Relaxed structures: P-6m2 MoP(0001) on Fd-3m LaPt2(111)

3 cells of MoP(0001) on 1 of LaPt2(111), with [1-100] along [10-1]; the film is strained by −1.4% and −1.4% in the plane and +0.9% along its normal. The learned potential PET-MAD placed the film on the substrate, for up to three pairs of terminations. DFT then relaxed up to 6 Å on each side of the interface, with the rest of the substrate held and the rest of the film rigid, and the same atoms of each slab alone.

The interface (6 La, 12 Mo, 12 P and 12 Pt atoms), relaxed in r2SCAN+rVV10:
42
Lattice="5.516 0 0 -2.758 4.777 0 0 0 40.32" pbc="T T F"
La -0.005 3.196 7.186
Pt 1.378 0.788 8.692
Pt 4.158 0.794 8.7
Pt 2.763 3.201 8.697
La 0.001 3.188 10.462
Pt 2.758 1.591 10.956
La 5.513 0.003 11.518
Pt 2.758 0 13.204
Pt -1.379 2.389 13.204
Pt 1.379 2.389 13.204
La -2.755 4.776 14.925
Pt -0.002 3.182 15.433
La 2.756 1.595 16.044
Pt -0.024 1.589 17.665
Pt -1.365 3.991 17.657
Pt 1.384 3.953 17.657
La 2.748 1.576 19.387
Pt 2.755 4.749 19.923
Mo 0.837 1.588 21.975
Mo -1.786 3.273 21.968
Mo 0.993 4.711 21.971
P 2.771 1.599 23.356
P 0.016 0.004 23.503
P 0.015 3.192 23.484
Mo 3.684 0.017 25.119
Mo 0.947 1.599 25.12
Mo -1.83 3.174 25.12
P 0.016 0.006 26.712
P 2.774 1.599 26.716
P 0.016 3.192 26.714
Mo 3.692 0.004 28.325
Mo 0.934 1.596 28.325
Mo -1.824 3.189 28.325
P 0.014 0.004 29.938
P 2.772 1.596 29.938
P 0.014 3.188 29.938
Mo 3.69 0 31.531
Mo 0.932 1.592 31.531
Mo -1.826 3.184 31.531
P 2.77 1.592 33.148
P 0.012 3.184 33.148
P -2.746 4.776 33.148

The slab of Fd-3m LaPt2(111) alone (6 La and 12 Pt atoms), relaxed in r2SCAN+rVV10:
18
Lattice="5.516 0 0 -2.758 4.777 0 0 0 25.92" pbc="T T F"
La -0.005 3.196 6.618
Pt 1.378 0.788 8.124
Pt 4.158 0.794 8.132
Pt 2.763 3.201 8.129
La 0.001 3.188 9.894
Pt 2.758 1.591 10.388
La 5.513 0.003 10.95
Pt 2.758 0 12.636
Pt -1.379 2.389 12.636
Pt 1.379 2.389 12.636
La -2.742 4.772 14.323
Pt 0.007 3.183 14.874
La 2.764 1.594 15.482
Pt 0.029 1.589 17.069
Pt -1.387 3.967 17.072
Pt 1.38 4.005 17.067
La 2.78 1.573 18.958
Pt 0.006 0.005 19.276

The strained slab of P-6m2 MoP(0001) alone (12 Mo and 12 P atoms), relaxed in r2SCAN+rVV10:
24
Lattice="5.516 0 0 -2.758 4.777 0 0 0 25.6" pbc="T T F"
Mo 0.929 1.585 7.243
Mo -1.829 3.177 7.243
Mo 0.929 4.77 7.243
P 2.766 1.583 8.655
P 0.008 3.175 8.655
P -2.75 4.767 8.655
Mo 0.93 1.587 10.346
Mo -1.828 3.179 10.346
Mo 0.93 4.771 10.346
P 2.77 1.589 11.939
P 0.012 3.181 11.939
P -2.746 4.774 11.939
Mo 0.929 1.586 13.555
Mo -1.829 3.178 13.555
Mo 0.929 4.77 13.555
P 2.767 1.586 15.168
P 0.009 3.178 15.168
P -2.749 4.77 15.168
Mo 0.928 1.581 16.761
Mo -1.83 3.174 16.761
Mo 0.928 4.766 16.761
P 2.766 1.581 18.378
P 0.008 3.173 18.378
P -2.75 4.766 18.378

The interface (6 La, 12 Mo, 12 P and 12 Pt atoms), relaxed in r2SCAN+rVV10:
42
Lattice="5.516 0 0 -2.758 4.777 0 0 0 38.4" pbc="T T F"
Pt 1.356 0.787 6.81
Pt 4.162 0.788 6.809
Pt 2.757 3.219 6.814
La -0.003 3.188 7.857
Pt 2.757 1.59 8.991
La 5.512 0.001 9.472
Pt 2.758 0 11.184
Pt -1.379 2.389 11.184
Pt 1.379 2.389 11.184
La 0 0 12.873
Pt 0.002 3.185 13.395
La 2.751 1.597 14.043
Pt 0.009 1.578 15.63
Pt -1.405 3.981 15.628
Pt 1.386 4.004 15.625
La 2.764 1.589 17.522
Pt 5.515 0 18.003
La 0.002 3.186 18.16
Mo 1.682 0.034 20.437
Mo 4.627 1.434 20.439
Mo 1.937 3.263 20.441
P 0.924 1.637 21.941
P -1.801 3.13 21.933
P 0.853 4.746 21.931
Mo 4.592 1.574 23.604
Mo 1.832 3.177 23.603
Mo -0.934 4.763 23.603
P 0.913 1.584 25.197
P 3.672 3.171 25.198
P 0.909 4.764 25.198
Mo 4.588 1.579 26.807
Mo 1.83 3.171 26.807
Mo -0.928 4.763 26.807
P 0.91 1.578 28.42
P 3.668 3.171 28.42
P 0.91 4.763 28.42
Mo 4.587 1.574 30.013
Mo 1.829 3.167 30.013
Mo -0.929 4.759 30.013
P 0.909 1.574 31.63
P 3.667 3.166 31.63
P 0.909 4.759 31.63

The slab of Fd-3m LaPt2(111) alone (6 La and 12 Pt atoms), relaxed in r2SCAN+rVV10:
18
Lattice="5.516 0 0 -2.758 4.777 0 0 0 25.6" pbc="T T F"
Pt 1.356 0.787 6.94
Pt 4.162 0.788 6.939
Pt 2.757 3.219 6.944
La -0.003 3.188 7.987
Pt 2.757 1.59 9.12
La 5.512 0.001 9.602
Pt 2.758 0 11.314
Pt -1.379 2.389 11.314
Pt 1.379 2.389 11.314
La 0 0 13.003
Pt -0.002 3.186 13.547
La 2.749 1.598 14.071
Pt 0.007 1.594 15.808
Pt -1.367 3.974 15.826
Pt 1.381 3.974 15.807
La 2.756 1.595 17.418
Pt 5.509 0.003 18.072
La -0.003 3.187 18.6

The interface (6 La, 12 Mo, 12 P and 12 Pt atoms), relaxed in r2SCAN+rVV10:
42
Lattice="5.516 0 0 -2.758 4.777 0 0 0 40.32" pbc="T T F"
La -0.005 3.196 7.423
Pt 1.378 0.788 8.929
Pt 4.158 0.794 8.937
Pt 2.763 3.201 8.934
La 0.001 3.188 10.699
Pt 2.758 1.591 11.193
La 5.513 0.003 11.755
Pt 2.758 0 13.441
Pt -1.379 2.389 13.441
Pt 1.379 2.389 13.441
La -2.756 4.776 15.171
Pt -0.002 3.186 15.668
La 2.747 1.597 16.252
Pt 0.002 1.589 17.882
Pt -1.383 3.975 17.882
Pt 1.373 3.981 17.886
La 2.76 1.59 19.588
Pt 2.753 4.775 20.176
P -0.879 1.649 21.735
P 1.77 3.189 21.734
P -0.887 4.713 21.734
Mo 2.756 1.587 23.334
Mo 2.759 4.773 23.341
Mo 0.001 3.179 23.362
P 1.833 0.005 24.948
P 4.59 1.578 24.949
P 1.851 3.179 24.947
Mo 2.757 1.586 26.55
Mo 0 3.179 26.544
Mo 2.757 4.771 26.545
P -0.918 1.59 28.164
P 1.84 3.182 28.164
P -0.918 4.774 28.164
Mo 2.76 1.589 29.755
Mo 0.002 3.182 29.755
Mo -2.756 4.774 29.755
P -0.918 1.59 31.433
P 1.84 3.182 31.433
P -0.918 4.775 31.433
Mo 2.76 1.591 32.875
Mo 0.002 3.183 32.875
Mo -2.756 4.775 32.875

The strained slab of P-6m2 MoP(0001) alone (12 Mo and 12 P atoms), relaxed in r2SCAN+rVV10:
24
Lattice="5.516 0 0 -2.758 4.777 0 0 0 25.6" pbc="T T F"
P -0.911 1.59 7.199
P 1.847 3.182 7.199
P -0.911 4.775 7.199
Mo 2.763 1.584 8.824
Mo 0.005 3.177 8.824
Mo -2.753 4.769 8.824
P 4.601 1.583 10.455
P 1.843 3.175 10.455
P -0.915 4.768 10.455
Mo 2.762 1.582 12.049
Mo 0.004 3.174 12.049
Mo 2.762 4.766 12.049
P -0.914 1.584 13.666
P 1.844 3.177 13.666
P -0.914 4.769 13.666
Mo 2.764 1.584 15.258
Mo 0.006 3.176 15.258
Mo -2.752 4.769 15.258
P -0.914 1.585 16.936
P 1.844 3.177 16.936
P -0.914 4.769 16.936
Mo 2.764 1.585 18.377
Mo 0.006 3.178 18.377
Mo -2.752 4.77 18.377
